Relaxed crystal structures

CaMgCdN2 (P3m1), relaxed in r2SCAN:
{"group": "P3m1", "cell": {"a": 3.58, "c": 6.459}, "sites": [["Ca", "1a", 0, 0, 0], ["Mg", "1b", "1/3", "2/3", 0.6549], ["Cd", "1c", "2/3", "1/3", 0.3515], ["N", "1b", "1/3", "2/3", 0.2025], ["N", "1c", "2/3", "1/3", 0.7267]]}

CaAlSnN3 (R3m), relaxed in r2SCAN:
{"group": "R3m", "cell": {"a": 3.216, "c": 24.831}, "sites": [["Ca", "3a", 0, 0, 0.6011], ["Al", "3a", 0, 0, 0.1676], ["Sn", "3a", 0, 0, 0.7171], ["N", "3a", 0, 0, 0.3304], ["N", "3a", 0, 0, 0.0938], ["N", "3a", 0, 0, 0.8636]]}

CaAlSnN3 (R3m), relaxed in r2SCAN:
{"group": "R3m", "cell": {"a": 3.237, "c": 24.412}, "sites": [["Ca", "3a", 0, 0, 0.2695], ["Al", "3a", 0, 0, 0.5009], ["Sn", "3a", 0, 0, 0.0484], ["N", "3a", 0, 0, 0.6628], ["N", "3a", 0, 0, 0.4257], ["N", "3a", 0, 0, 0.8637]]}

CaGaSnN3 (R3m), relaxed in r2SCAN:
{"group": "R3m", "cell": {"a": 3.268, "c": 24.469}, "sites": [["Ca", "3a", 0, 0, 0.2695], ["Ga", "3a", 0, 0, 0.5018], ["Sn", "3a", 0, 0, 0.0481], ["N", "3a", 0, 0, 0.6633], ["N", "3a", 0, 0, 0.4248], ["N", "3a", 0, 0, 0.8674]]}
